Relaxed structures from a DFT study of these cases:
- a 2-atom Sb cluster on monolayer WS2
- a single Sb adatom on monolayer WS2
- a 3-atom Sb cluster on monolayer WS2
- a 4-atom Sb cluster on monolayer WS2
- a 5-atom Sb cluster on monolayer WS2
- a 6-atom Sb cluster on monolayer WS2

They can include metastable forms and reference structures, such as a clean host or a free molecule. Learned potentials proposed many of the starting structures, and made any amorphous part.

A slab (S32Sb3W16, net moment 1 μB), relaxed in PBEsol:
51
Lattice="12.5852 0 0 6.2926 10.8991 0 0 0 21.4378" pbc="T T F"
S 1.572 0.91 1.976
S 4.72 0.907 1.966
S 7.863 0.908 1.964
S 11.014 0.908 1.961
S 3.143 3.634 1.97
S 6.293 3.636 1.967
S 9.44 3.634 1.964
S 12.588 3.631 1.969
S 4.718 6.357 1.972
S 7.864 6.36 1.972
S 11.012 6.359 1.967
S 14.161 6.354 1.967
S 6.292 9.083 1.973
S 9.438 9.082 1.97
S 12.583 9.083 1.966
S 15.735 9.08 1.965
W 3.151 -0.001 3.536
W 6.293 -0.001 3.534
W 9.438 0 3.528
W 12.579 0.003 3.537
W 1.576 2.728 3.544
W 4.721 2.725 3.531
W 7.868 2.724 3.532
W 11.01 2.72 3.529
W 3.145 5.448 3.541
W 6.292 5.449 3.538
W 9.441 5.448 3.534
W 12.586 5.452 3.533
W 7.866 8.176 3.54
W 11.012 8.174 3.536
W 14.158 8.175 3.53
W 17.303 8.175 3.539
S 1.575 0.902 5.105
S 4.723 0.909 5.103
S 7.868 0.908 5.099
S 11.004 0.912 5.104
S 3.15 3.634 5.109
S 6.295 3.629 5.101
S 9.443 3.63 5.102
S 12.579 3.637 5.105
S 4.719 6.358 5.106
S 7.868 6.356 5.103
S 11.012 6.358 5.103
S 14.155 6.36 5.106
S 6.29 9.084 5.106
S 9.442 9.083 5.105
S 12.588 9.082 5.1
S 15.727 9.086 5.1
Sb 14.146 4.238 8.133
Sb 11.748 2.736 8.229
Sb 1.598 1.553 8.386

A slab (S32Sb3W16, net moment 1 μB), relaxed in rev-vdW-DF2:
51
Lattice="12.6932 0 0 6.3466 10.9926 0 0 0 21.6218" pbc="T T F"
S 1.586 0.917 1.995
S 4.76 0.915 1.989
S 7.931 0.916 1.987
S 11.107 0.915 1.984
S 3.171 3.665 1.989
S 6.348 3.666 1.99
S 9.521 3.665 1.987
S 12.695 3.663 1.988
S 4.759 6.412 1.994
S 7.933 6.414 1.995
S 11.106 6.414 1.99
S 14.282 6.411 1.988
S 6.347 9.161 1.994
S 9.519 9.16 1.993
S 12.692 9.161 1.99
S 15.868 9.158 1.988
W 3.177 -0.001 3.566
W 6.347 -0.001 3.565
W 9.519 0 3.56
W 12.687 0.002 3.567
W 4.761 2.748 3.561
W 7.935 2.747 3.564
W 11.104 2.744 3.56
W 1.589 2.752 3.57
W 3.172 5.495 3.569
W 6.346 5.495 3.569
W 9.522 5.495 3.566
W 12.694 5.499 3.563
W 7.934 8.246 3.57
W 11.107 8.244 3.567
W 14.28 8.245 3.562
W 17.452 8.245 3.569
S 1.587 0.912 5.139
S 4.763 0.917 5.143
S 7.935 0.915 5.139
S 11.1 0.918 5.141
S 3.177 3.665 5.144
S 6.348 3.661 5.141
S 9.523 3.661 5.142
S 12.688 3.668 5.139
S 4.759 6.412 5.146
S 7.935 6.41 5.143
S 11.107 6.412 5.144
S 14.277 6.414 5.143
S 6.344 9.162 5.145
S 9.522 9.161 5.145
S 12.695 9.16 5.141
S 15.864 9.163 5.141
Sb 14.25 4.271 8.309
Sb 11.822 2.752 8.393
Sb 1.584 1.56 8.535

A slab (S32Sb3W16, net moment 1 μB), relaxed in PBEsol:
51
Lattice="12.5852 0 0 6.2926 10.8991 0 0 0 21.4378" pbc="T T F"
S 1.575 0.906 1.966
S 4.719 0.903 1.965
S 7.867 0.903 1.963
S 11.012 0.909 1.97
S 3.142 3.635 1.956
S 6.294 3.629 1.971
S 9.445 3.635 1.967
S 12.584 3.635 1.967
S 4.714 6.362 1.965
S 7.872 6.364 1.964
S 11.012 6.357 1.974
S 14.159 6.359 1.97
S 6.294 9.082 1.973
S 9.438 9.083 1.973
S 12.585 9.082 1.971
S 15.732 9.082 1.971
W 0.002 0.003 3.537
W 3.145 0.002 3.538
W 6.295 0.002 3.538
W 9.437 -0.001 3.536
W 1.575 2.726 3.531
W 4.707 2.716 3.524
W 7.878 2.714 3.531
W 11.014 2.724 3.535
W 9.434 5.449 3.538
W 12.589 5.449 3.538
W 15.728 5.446 3.535
W 6.297 5.464 3.526
W 4.719 8.175 3.538
W 7.867 8.174 3.541
W 11.012 8.175 3.539
W 14.158 8.175 3.537
S 1.575 0.915 5.108
S 4.72 0.909 5.107
S 7.865 0.908 5.107
S 11.013 0.907 5.104
S 3.131 3.637 5.104
S 6.287 3.633 5.069
S 9.44 3.63 5.105
S 12.595 3.63 5.105
S 4.723 6.357 5.105
S 7.861 6.355 5.109
S 11.012 6.357 5.105
S 14.16 6.355 5.11
S 6.293 9.086 5.106
S 9.44 9.084 5.106
S 12.585 9.083 5.107
S 15.73 9.083 5.105
Sb 6.686 3.547 7.607
Sb 14.617 3.679 7.824
Sb 4.392 3.627 8.987

A slab (S32Sb3W16, net moment 1 μB), relaxed in rev-vdW-DF2:
51
Lattice="12.6932 0 0 6.3466 10.9926 0 0 0 21.6218" pbc="T T F"
S 1.587 0.913 1.988
S 4.76 0.909 1.986
S 7.934 0.912 1.985
S 11.107 0.915 1.991
S 3.168 3.664 1.978
S 6.349 3.664 1.995
S 9.523 3.666 1.988
S 12.693 3.667 1.987
S 4.758 6.416 1.987
S 7.937 6.417 1.985
S 11.107 6.413 1.996
S 14.278 6.414 1.991
S 6.347 9.161 1.994
S 9.521 9.161 1.996
S 12.692 9.16 1.995
S 15.866 9.159 1.993
W 0.001 0.002 3.568
W 3.172 0.001 3.568
W 6.349 0.002 3.569
W 1.587 2.748 3.561
W 4.747 2.739 3.554
W 7.945 2.737 3.562
W 11.109 2.748 3.563
W 3.171 5.494 3.563
W 6.351 5.513 3.56
W 9.515 5.496 3.567
W 12.696 5.496 3.569
W 4.76 8.245 3.568
W 7.934 8.244 3.569
W 11.107 8.245 3.572
W 14.28 8.245 3.568
W 15.865 10.992 3.566
S 1.588 0.922 5.147
S 4.759 0.918 5.146
S 7.934 0.915 5.146
S 11.106 0.917 5.143
S 3.162 3.667 5.135
S 6.341 3.662 5.111
S 9.524 3.662 5.143
S 12.699 3.66 5.142
S 4.76 6.412 5.145
S 7.931 6.412 5.148
S 11.105 6.41 5.145
S 14.283 6.41 5.147
S 6.347 9.162 5.145
S 9.519 9.162 5.146
S 12.694 9.162 5.147
S 15.866 9.161 5.144
Sb 6.739 3.609 7.705
Sb 14.717 3.71 8.002
Sb 4.43 3.674 9.114

A slab (S32Sb4W16), relaxed in r2SCAN+rVV10:
52
Lattice="12.6804 0 0 6.3402 10.9816 0 0 0 21.6" pbc="T T F"
S 1.587 0.918 2.001
S 4.755 0.913 2.004
S 7.925 0.916 2.005
S 11.094 0.918 2.003
S 3.168 3.661 2.003
S 6.341 3.659 2.001
S 9.512 3.661 2.004
S 12.682 3.653 1.999
S 4.753 6.405 2
S 7.926 6.408 1.999
S 11.091 6.405 1.992
S 14.273 6.411 1.999
S 6.343 9.15 2.002
S 9.505 9.151 1.999
S 12.687 9.155 2
S 15.849 9.152 2.003
W 12.681 5.49 3.549
W 0 0 3.56
W 6.339 -0.001 3.566
W 9.51 0 3.565
W 1.585 2.746 3.566
W 4.753 2.744 3.562
W 7.924 2.746 3.565
W 11.095 2.746 3.566
W 3.17 5.491 3.565
W 6.338 5.489 3.559
W 9.511 5.492 3.562
W 4.754 8.236 3.561
W 7.923 8.235 3.567
W 11.096 8.234 3.551
W 14.265 8.236 3.567
W 9.508 10.98 3.564
S 1.584 0.914 5.124
S 4.753 0.915 5.129
S 7.926 0.916 5.127
S 11.098 0.914 5.126
S 3.173 3.66 5.126
S 6.338 3.661 5.125
S 9.51 3.664 5.128
S 12.681 3.669 5.123
S 4.758 6.408 5.125
S 7.922 6.401 5.12
S 11.105 6.409 5.112
S 14.26 6.402 5.123
S 9.516 9.146 5.121
S 12.676 9.149 5.125
S 6.336 9.154 5.126
S 15.854 9.152 5.127
Sb 9.835 6.584 8.436
Sb 8.624 10.193 8.385
Sb 7.345 7.76 8.757
Sb 10.885 8.962 9.397

A slab (S32Sb4W16), relaxed in r2SCAN+rVV10:
52
Lattice="12.6804 0 0 6.3402 10.9816 0 0 0 21.6" pbc="T T F"
S 1.585 0.912 1.998
S 4.755 0.914 2.004
S 7.924 0.915 2.005
S 11.094 0.914 2.001
S 3.174 3.66 1.998
S 6.34 3.658 2.002
S 9.509 3.66 2.001
S 12.679 3.66 1.995
S 4.756 6.407 1.999
S 7.924 6.407 1.999
S 11.096 6.407 1.994
S 14.267 6.407 1.996
S 6.34 9.151 2.001
S 9.508 9.151 2
S 12.681 9.154 2
S 15.852 9.153 2.002
W 0 0.001 3.562
W 3.168 -0.001 3.565
W 6.339 0 3.567
W 9.51 0 3.566
W 1.586 2.747 3.556
W 4.754 2.745 3.566
W 7.925 2.746 3.566
W 11.096 2.746 3.562
W 3.171 5.491 3.56
W 6.339 5.49 3.561
W 9.511 5.492 3.56
W 12.683 5.49 3.556
W 4.755 8.236 3.564
W 7.924 8.235 3.565
W 11.097 8.235 3.559
W 14.266 8.236 3.562
S 1.584 0.921 5.121
S 4.752 0.913 5.131
S 7.925 0.916 5.129
S 11.097 0.917 5.127
S 3.167 3.662 5.124
S 6.339 3.662 5.128
S 9.513 3.664 5.127
S 12.683 3.661 5.122
S 4.755 6.405 5.126
S 7.923 6.402 5.122
S 11.101 6.406 5.116
S 14.266 6.405 5.123
S 9.511 9.148 5.126
S 12.681 9.149 5.128
S 6.338 9.152 5.128
S 15.849 9.15 5.128
Sb 9.797 6.67 8.45
Sb 8.624 10.289 8.408
Sb 7.315 7.871 8.747
Sb 10.889 9.031 9.387

A slab (S32Sb4W16), relaxed in r2SCAN+rVV10:
52
Lattice="12.6804 0 0 6.3402 10.9816 0 0 0 21.6" pbc="T T F"
S 1.584 0.915 2.001
S 4.755 0.916 1.999
S 7.927 0.915 2.001
S 11.095 0.915 2.003
S 3.171 3.66 2
S 6.34 3.66 1.999
S 9.511 3.659 1.999
S 12.68 3.658 1.999
S 4.755 6.408 2.001
S 7.924 6.407 1.998
S 11.095 6.406 1.994
S 14.267 6.407 1.999
S 6.34 9.151 2.004
S 9.509 9.151 1.999
S 12.682 9.151 1.999
S 15.851 9.151 2.004
W 0 0 3.566
W 3.17 0 3.561
W 6.34 0 3.561
W 9.51 0 3.566
W 1.585 2.745 3.562
W 4.755 2.745 3.563
W 7.925 2.745 3.562
W 11.095 2.746 3.564
W 3.17 5.49 3.562
W 6.34 5.49 3.561
W 9.51 5.49 3.558
W 12.681 5.49 3.558
W 4.755 8.236 3.566
W 7.926 8.236 3.564
W 11.095 8.237 3.558
W 14.264 8.236 3.564
S 1.587 0.916 5.126
S 4.755 0.915 5.125
S 7.924 0.916 5.126
S 11.095 0.917 5.128
S 3.17 3.661 5.125
S 6.34 3.661 5.125
S 9.509 3.663 5.125
S 12.682 3.663 5.124
S 4.756 6.404 5.126
S 7.926 6.403 5.124
S 11.096 6.406 5.115
S 14.264 6.403 5.124
S 6.342 9.151 5.129
S 9.513 9.152 5.124
S 12.678 9.152 5.124
S 15.849 9.151 5.129
Sb 11.101 4.78 8.568
Sb 9.683 7.219 8.562
Sb 12.504 7.228 8.561
Sb 11.097 6.416 10.877

A slab (S32Sb4W16), relaxed in r2SCAN+rVV10:
52
Lattice="12.6804 0 0 6.3402 10.9816 0 0 0 21.6" pbc="T T F"
S 1.585 0.915 2.003
S 4.754 0.916 1.999
S 7.927 0.915 1.999
S 11.096 0.915 2.003
S 3.169 3.661 2.001
S 6.34 3.661 2
S 9.511 3.659 2.001
S 12.68 3.66 2.003
S 4.755 6.405 1.999
S 7.925 6.406 2
S 11.095 6.404 1.999
S 14.265 6.405 1.999
S 6.342 9.153 2.001
S 9.509 9.152 1.999
S 12.681 9.151 1.995
S 15.851 9.153 1.998
W 0 -0.001 3.566
W 3.171 -0.001 3.564
W 6.341 0 3.559
W 9.509 0 3.564
W 1.585 2.746 3.566
W 4.755 2.746 3.561
W 7.925 2.745 3.562
W 11.095 2.745 3.566
W 3.17 5.491 3.563
W 6.34 5.491 3.563
W 9.509 5.49 3.561
W 12.681 5.492 3.563
W 4.756 8.236 3.56
W 7.926 8.236 3.563
W 11.095 8.236 3.558
W 14.265 8.235 3.559
S 1.587 0.914 5.128
S 4.757 0.916 5.123
S 7.923 0.915 5.126
S 11.094 0.914 5.128
S 3.171 3.661 5.127
S 6.34 3.66 5.125
S 9.508 3.661 5.126
S 12.681 3.662 5.128
S 4.755 6.407 5.125
S 7.926 6.406 5.125
S 11.094 6.407 5.123
S 14.266 6.408 5.127
S 6.34 9.149 5.126
S 9.512 9.15 5.126
S 15.851 9.149 5.122
S 12.68 9.151 5.116
Sb 12.295 7.571 8.586
Sb 14.245 9.61 8.586
Sb 11.504 10.279 8.59
Sb 12.684 9.151 10.901

A slab (S32Sb4W16), relaxed in PBEsol:
52
Lattice="12.5852 0 0 6.2926 10.8991 0 0 0 21.4378" pbc="T T F"
S 1.573 0.906 1.968
S 4.718 0.905 1.97
S 7.864 0.908 1.97
S 11.014 0.908 1.969
S 3.145 3.632 1.965
S 6.293 3.634 1.968
S 9.439 3.637 1.97
S 12.586 3.631 1.965
S 4.722 6.359 1.967
S 7.867 6.363 1.972
S 11.008 6.359 1.965
S 14.16 6.36 1.964
S 6.298 9.081 1.973
S 9.434 9.079 1.973
S 12.584 9.083 1.968
S 15.732 9.082 1.968
W 0.001 0 3.537
W 6.292 0 3.537
W 9.439 0 3.534
W 1.574 2.725 3.533
W 4.718 2.724 3.532
W 7.866 2.726 3.535
W 11.013 2.726 3.535
W 3.147 5.45 3.531
W 6.292 5.449 3.535
W 12.586 5.449 3.528
W 9.44 5.452 3.539
W 4.72 8.175 3.535
W 7.865 8.174 3.548
W 11.013 8.173 3.535
W 14.158 8.174 3.534
W 9.437 10.898 3.538
S 1.575 0.91 5.102
S 4.718 0.909 5.104
S 7.867 0.909 5.102
S 11.011 0.909 5.102
S 3.147 3.634 5.099
S 6.29 3.631 5.101
S 9.439 3.633 5.104
S 12.587 3.636 5.098
S 4.718 6.357 5.102
S 7.862 6.353 5.109
S 11.018 6.359 5.099
S 14.158 6.356 5.098
S 6.287 9.083 5.11
S 9.442 9.083 5.112
S 12.586 9.082 5.104
S 15.731 9.083 5.102
Sb 8.595 10.255 8.213
Sb 9.722 6.69 8.252
Sb 7.256 7.88 8.644
Sb 10.775 8.989 9.341

A slab (S32Sb4W16), relaxed in rev-vdW-DF2:
52
Lattice="12.6932 0 0 6.3466 10.9926 0 0 0 21.6218" pbc="T T F"
S 1.587 0.916 1.988
S 4.761 0.914 1.993
S 7.932 0.916 1.996
S 11.105 0.917 1.992
S 3.174 3.665 1.989
S 6.347 3.662 1.992
S 9.52 3.665 1.993
S 12.693 3.66 1.986
S 4.76 6.412 1.99
S 7.933 6.414 1.991
S 11.104 6.412 1.983
S 14.285 6.416 1.988
S 6.348 9.159 1.991
S 9.515 9.159 1.99
S 12.697 9.164 1.991
S 15.865 9.162 1.993
W 0 0 3.564
W 3.172 -0.001 3.565
W 6.346 -0.001 3.571
W 9.52 0 3.57
W 1.587 2.75 3.563
W 4.759 2.747 3.566
W 7.933 2.749 3.569
W 11.107 2.749 3.568
W 3.174 5.496 3.566
W 6.345 5.495 3.564
W 9.521 5.499 3.565
W 12.695 5.496 3.555
W 4.76 8.244 3.566
W 7.932 8.244 3.571
W 11.108 8.243 3.559
W 14.28 8.244 3.568
S 1.586 0.918 5.136
S 4.756 0.916 5.146
S 7.933 0.917 5.146
S 11.109 0.916 5.144
S 3.173 3.664 5.141
S 6.344 3.664 5.144
S 9.521 3.667 5.144
S 12.695 3.669 5.138
S 4.76 6.412 5.143
S 7.93 6.408 5.141
S 11.114 6.414 5.131
S 14.277 6.409 5.14
S 6.343 9.162 5.144
S 9.524 9.158 5.142
S 12.69 9.158 5.144
S 15.868 9.159 5.145
Sb 9.789 6.717 8.325
Sb 8.643 10.344 8.291
Sb 7.3 7.934 8.687
Sb 10.889 9.063 9.332

A slab (S32Sb4W16), relaxed in PBEsol:
52
Lattice="12.5852 0 0 6.2926 10.8991 0 0 0 21.4378" pbc="T T F"
S 1.57 0.908 1.968
S 4.72 0.911 1.967
S 7.868 0.908 1.968
S 11.012 0.909 1.972
S 3.148 3.632 1.968
S 6.291 3.63 1.968
S 9.441 3.631 1.969
S 12.583 3.63 1.968
S 4.718 6.362 1.968
S 7.867 6.361 1.968
S 11.011 6.359 1.964
S 14.16 6.362 1.968
S 6.293 9.082 1.973
S 9.436 9.081 1.968
S 12.588 9.081 1.968
S 15.731 9.081 1.973
W 0 0 3.539
W 3.147 0.001 3.532
W 6.292 0.001 3.533
W 9.438 0 3.538
W 1.574 2.725 3.534
W 4.72 2.725 3.538
W 7.865 2.725 3.534
W 11.012 2.726 3.539
W 3.147 5.449 3.533
W 6.292 5.449 3.531
W 9.439 5.449 3.533
W 12.585 5.449 3.53
W 4.72 8.174 3.54
W 7.867 8.174 3.54
W 11.012 8.175 3.533
W 14.157 8.174 3.54
S 1.576 0.909 5.102
S 4.719 0.906 5.101
S 7.863 0.909 5.102
S 11.012 0.908 5.105
S 3.145 3.634 5.102
S 6.294 3.636 5.102
S 9.437 3.636 5.104
S 12.587 3.637 5.103
S 4.721 6.354 5.102
S 7.866 6.353 5.103
S 11.013 6.357 5.098
S 14.156 6.353 5.103
S 6.293 9.083 5.106
S 9.443 9.084 5.104
S 12.581 9.084 5.104
S 15.731 9.083 5.106
Sb 11.017 4.731 8.43
Sb 9.6 7.17 8.425
Sb 12.421 7.178 8.424
Sb 11.013 6.365 10.743

A slab (S32Sb4W16), relaxed in rev-vdW-DF2:
52
Lattice="12.6932 0 0 6.3466 10.9926 0 0 0 21.6218" pbc="T T F"
S 1.584 0.916 1.991
S 4.76 0.918 1.99
S 7.935 0.916 1.991
S 11.107 0.916 1.995
S 3.174 3.663 1.991
S 6.346 3.662 1.99
S 9.521 3.662 1.99
S 12.692 3.661 1.989
S 4.759 6.416 1.991
S 7.933 6.415 1.989
S 11.105 6.413 1.983
S 14.282 6.415 1.989
S 6.346 9.16 1.996
S 9.517 9.16 1.989
S 12.696 9.16 1.989
S 15.867 9.159 1.996
W 0.001 0 3.57
W 3.173 0.001 3.563
W 6.346 0.001 3.564
W 9.519 0 3.569
W 1.587 2.748 3.565
W 4.76 2.748 3.568
W 7.933 2.748 3.566
W 11.107 2.749 3.569
W 3.174 5.496 3.565
W 6.346 5.496 3.563
W 9.519 5.496 3.561
W 12.694 5.496 3.559
W 4.76 8.244 3.571
W 7.934 8.244 3.569
W 11.107 8.245 3.561
W 14.279 8.244 3.569
S 1.589 0.916 5.143
S 4.76 0.914 5.141
S 7.931 0.916 5.143
S 11.106 0.917 5.145
S 3.172 3.665 5.142
S 6.347 3.666 5.142
S 9.518 3.667 5.141
S 12.695 3.668 5.141
S 4.761 6.409 5.143
S 7.933 6.408 5.141
S 11.108 6.412 5.13
S 14.278 6.408 5.141
S 6.348 9.16 5.146
S 9.524 9.162 5.141
S 12.689 9.162 5.141
S 15.865 9.161 5.146
Sb 11.112 4.77 8.521
Sb 9.681 7.233 8.517
Sb 12.529 7.24 8.516
Sb 11.108 6.418 10.852

A slab (S32Sb5W16, net moment 1 μB), relaxed in r2SCAN+rVV10:
53
Lattice="12.6804 0 0 6.3402 10.9816 0 0 0 21.6" pbc="T T F"
S 1.587 0.915 1.998
S 4.754 0.915 2.002
S 7.923 0.914 1.994
S 11.096 0.918 1.994
S 3.171 3.663 2.001
S 6.338 3.662 1.998
S 9.512 3.664 1.997
S 12.68 3.663 1.999
S 4.755 6.403 2.002
S 7.924 6.404 2.004
S 11.095 6.406 2.005
S 14.267 6.404 2.004
S 12.679 9.149 2.003
S 15.85 9.149 1.994
S 6.341 9.15 1.996
S 9.511 9.15 2.004
W 3.17 0 3.565
W 6.341 0 3.563
W 9.511 0.002 3.553
W 12.679 0.002 3.557
W 4.755 2.745 3.564
W 7.928 2.745 3.555
W 11.096 2.746 3.56
W 14.264 2.745 3.559
W 3.171 5.491 3.568
W 6.338 5.489 3.567
W 9.511 5.489 3.565
W 12.68 5.49 3.566
W 4.755 8.236 3.559
W 7.924 8.236 3.563
W 11.095 8.236 3.568
W 14.266 8.236 3.562
S 1.582 0.916 5.125
S 4.756 0.915 5.129
S 7.929 0.916 5.121
S 11.094 0.914 5.123
S 3.166 3.658 5.126
S 6.347 3.655 5.12
S 9.51 3.657 5.125
S 12.679 3.658 5.126
S 4.755 6.41 5.134
S 7.925 6.406 5.128
S 11.095 6.404 5.13
S 14.265 6.407 5.13
S 6.338 9.155 5.116
S 9.508 9.152 5.13
S 12.683 9.153 5.129
S 15.852 9.157 5.114
Sb 4.817 4.25 8.42
Sb 6.986 5.823 8.565
Sb 6.164 8.488 8.588
Sb 16.177 8.529 8.63
Sb 15.378 5.913 8.804

A slab (S32Sb5W16, net moment 1 μB), relaxed in r2SCAN+rVV10:
53
Lattice="12.6804 0 0 6.3402 10.9816 0 0 0 21.6" pbc="T T F"
S 1.585 0.915 2.001
S 4.753 0.916 1.998
S 7.926 0.918 1.998
S 11.098 0.916 1.999
S 3.169 3.656 1.995
S 6.341 3.659 2.001
S 9.512 3.661 2.005
S 12.68 3.66 2.002
S 4.758 6.404 1.992
S 7.928 6.407 2.003
S 11.094 6.407 2.004
S 14.261 6.406 1.995
S 12.677 9.149 1.998
S 6.343 9.152 1.995
S 9.511 9.152 2.004
S 15.847 9.152 1.993
W 3.171 0.002 3.567
W 6.342 0 3.558
W 1.586 2.745 3.564
W 4.755 2.746 3.563
W 7.926 2.745 3.566
W 11.098 2.745 3.565
W 6.34 5.492 3.563
W 9.511 5.491 3.568
W 12.681 5.492 3.564
W 15.85 5.493 3.553
W 7.925 8.237 3.565
W 11.097 8.237 3.567
W 14.264 8.236 3.56
W 17.433 8.236 3.553
W 6.342 10.98 3.563
W 15.85 10.98 3.558
S 1.584 0.915 5.135
S 4.761 0.914 5.123
S 7.926 0.912 5.126
S 11.093 0.911 5.123
S 3.168 3.668 5.118
S 6.339 3.662 5.129
S 9.511 3.659 5.131
S 12.682 3.661 5.13
S 4.751 6.408 5.121
S 7.922 6.407 5.13
S 11.097 6.405 5.13
S 14.269 6.407 5.124
S 6.333 9.147 5.116
S 15.85 9.15 5.122
S 9.511 9.153 5.131
S 12.683 9.154 5.127
Sb 3.278 2.486 8.521
Sb 7.474 9.544 8.454
Sb 11.959 0.461 8.633
Sb 9.96 10.798 8.578
Sb 13.295 2.857 8.871

A slab (S32Sb5W16, net moment 1 μB), relaxed in r2SCAN+rVV10:
53
Lattice="12.6804 0 0 6.3402 10.9816 0 0 0 21.6" pbc="T T F"
S 1.584 0.917 1.997
S 4.755 0.918 1.998
S 7.926 0.917 1.999
S 11.095 0.916 1.997
S 3.171 3.662 2.003
S 6.342 3.659 2.005
S 9.509 3.659 1.999
S 12.68 3.661 2
S 4.755 6.405 2.003
S 7.923 6.405 1.998
S 11.097 6.406 1.997
S 14.267 6.405 2.002
S 12.681 9.15 1.997
S 6.338 9.151 1.998
S 9.511 9.151 1.997
S 15.85 9.151 2
W 0 0 3.56
W 3.17 0 3.559
W 9.51 0.001 3.563
W 1.585 2.746 3.563
W 4.756 2.744 3.566
W 7.928 2.744 3.568
W 11.095 2.745 3.563
W 3.17 5.491 3.567
W 6.341 5.491 3.566
W 9.511 5.493 3.557
W 12.68 5.492 3.563
W 4.755 8.236 3.563
W 7.926 8.236 3.559
W 11.095 8.236 3.56
W 14.264 8.236 3.563
W 12.679 10.98 3.557
S 1.587 0.915 5.121
S 4.755 0.912 5.125
S 7.923 0.91 5.125
S 11.094 0.916 5.124
S 3.17 3.659 5.129
S 6.342 3.66 5.131
S 9.514 3.665 5.125
S 12.68 3.661 5.127
S 4.756 6.407 5.129
S 7.928 6.408 5.125
S 11.094 6.407 5.124
S 14.264 6.407 5.128
S 6.342 9.15 5.122
S 9.509 9.152 5.123
S 12.679 9.152 5.124
S 15.85 9.152 5.127
Sb 9.271 1.965 8.197
Sb 6.485 10.906 8.408
Sb 11.946 2.602 8.898
Sb 16.41 10.316 8.898
Sb 11.721 0.558 10.914

A slab (S32Sb5W16, net moment 1 μB), relaxed in r2SCAN+rVV10:
53
Lattice="12.6804 0 0 6.3402 10.9816 0 0 0 21.6" pbc="T T F"
S 1.585 0.913 1.997
S 4.755 0.915 2.003
S 7.923 0.916 2.002
S 11.097 0.914 1.997
S 3.173 3.661 1.999
S 6.34 3.66 2.005
S 9.508 3.661 2.002
S 12.68 3.66 1.994
S 4.756 6.403 2
S 7.925 6.407 2.005
S 11.092 6.406 1.997
S 14.268 6.407 1.997
S 6.343 9.151 1.999
S 9.508 9.152 2
S 12.681 9.154 1.999
S 15.849 9.151 1.997
W 3.169 -0.001 3.564
W 6.34 0 3.566
W 1.586 2.746 3.556
W 4.754 2.745 3.566
W 7.926 2.745 3.567
W 11.096 2.746 3.56
W 3.17 5.49 3.563
W 6.34 5.491 3.566
W 9.511 5.491 3.566
W 12.68 5.493 3.556
W 4.754 8.236 3.558
W 7.925 8.238 3.568
W 11.096 8.236 3.558
W 14.265 8.236 3.561
W 6.341 10.98 3.563
W 15.85 10.98 3.56
S 1.585 0.917 5.122
S 4.753 0.914 5.13
S 7.928 0.913 5.128
S 11.094 0.914 5.119
S 3.167 3.66 5.127
S 6.34 3.661 5.129
S 9.514 3.659 5.128
S 12.683 3.664 5.118
S 4.754 6.408 5.126
S 7.926 6.406 5.131
S 11.099 6.407 5.124
S 14.263 6.406 5.123
S 12.68 9.149 5.125
S 6.336 9.15 5.127
S 9.514 9.151 5.126
S 15.851 9.151 5.125
Sb 7.802 10.174 8.272
Sb 11.638 2.439 8.479
Sb 1.728 1.929 8.984
Sb 17.778 10.615 9.001
Sb 12.41 1.464 10.998

A slab (S32Sb5W16, net moment 1 μB), relaxed in PBEsol:
53
Lattice="12.5852 0 0 6.2926 10.8991 0 0 0 21.4378" pbc="T T F"
S 1.576 0.908 1.963
S 4.718 0.909 1.969
S 7.863 0.906 1.96
S 11.013 0.909 1.958
S 3.15 3.639 1.97
S 6.289 3.639 1.968
S 9.44 3.638 1.961
S 12.587 3.638 1.963
S 4.72 6.356 1.977
S 7.861 6.357 1.976
S 11.011 6.358 1.973
S 14.162 6.357 1.975
S 6.293 9.078 1.968
S 9.436 9.079 1.973
S 12.586 9.078 1.972
S 15.732 9.077 1.966
W 3.145 0.001 3.536
W 6.293 0 3.533
W 9.441 0.002 3.524
W 12.584 0.003 3.527
W 1.572 2.725 3.528
W 4.719 2.725 3.537
W 7.868 2.724 3.524
W 11.013 2.726 3.527
W 3.148 5.449 3.546
W 6.29 5.448 3.547
W 9.439 5.447 3.538
W 12.585 5.448 3.537
W 4.719 8.175 3.538
W 7.863 8.173 3.542
W 11.011 8.174 3.54
W 14.16 8.173 3.54
S 1.57 0.911 5.098
S 4.72 0.907 5.104
S 7.87 0.91 5.095
S 11.011 0.912 5.094
S 3.142 3.628 5.104
S 6.299 3.625 5.099
S 9.44 3.627 5.098
S 12.584 3.629 5.099
S 4.718 6.361 5.124
S 7.867 6.354 5.112
S 11.012 6.356 5.106
S 14.156 6.356 5.113
S 6.29 9.091 5.098
S 9.439 9.085 5.107
S 12.585 9.086 5.105
S 15.733 9.092 5.097
Sb 4.803 4.218 8.187
Sb 6.945 5.83 8.392
Sb 6.128 8.47 8.399
Sb 16.041 8.496 8.471
Sb 15.314 5.876 8.716

A slab (S32Sb5W16, net moment 1 μB), relaxed in rev-vdW-DF2:
53
Lattice="12.6932 0 0 6.3466 10.9926 0 0 0 21.6218" pbc="T T F"
S 1.589 0.916 1.988
S 4.759 0.916 1.993
S 7.931 0.914 1.985
S 11.107 0.919 1.983
S 3.175 3.667 1.991
S 6.344 3.667 1.988
S 9.522 3.667 1.986
S 12.694 3.668 1.988
S 4.76 6.41 1.993
S 7.931 6.412 1.995
S 11.107 6.413 1.996
S 14.281 6.412 1.995
S 6.348 9.158 1.987
S 9.519 9.159 1.996
S 12.693 9.158 1.995
S 15.865 9.157 1.986
W 3.173 0 3.569
W 6.347 0.001 3.567
W 9.522 0.002 3.557
W 12.692 0.003 3.559
W 4.76 2.748 3.567
W 7.936 2.747 3.556
W 11.107 2.75 3.562
W 14.278 2.748 3.561
W 3.175 5.496 3.572
W 6.345 5.495 3.571
W 9.52 5.494 3.568
W 12.693 5.495 3.569
W 4.76 8.244 3.564
W 7.931 8.244 3.569
W 11.106 8.244 3.573
W 14.281 8.244 3.569
S 1.583 0.918 5.14
S 4.761 0.917 5.146
S 7.937 0.918 5.138
S 11.106 0.918 5.136
S 3.17 3.661 5.141
S 6.353 3.658 5.135
S 9.52 3.66 5.14
S 12.693 3.661 5.142
S 7.933 6.41 5.145
S 11.106 6.41 5.147
S 14.279 6.411 5.148
S 6.343 9.166 5.134
S 9.518 9.162 5.148
S 12.694 9.163 5.146
S 15.869 9.167 5.132
S 4.76 6.415 5.154
Sb 4.853 4.247 8.316
Sb 7.035 5.844 8.521
Sb 6.215 8.526 8.515
Sb 16.213 8.567 8.533
Sb 15.421 5.924 8.755
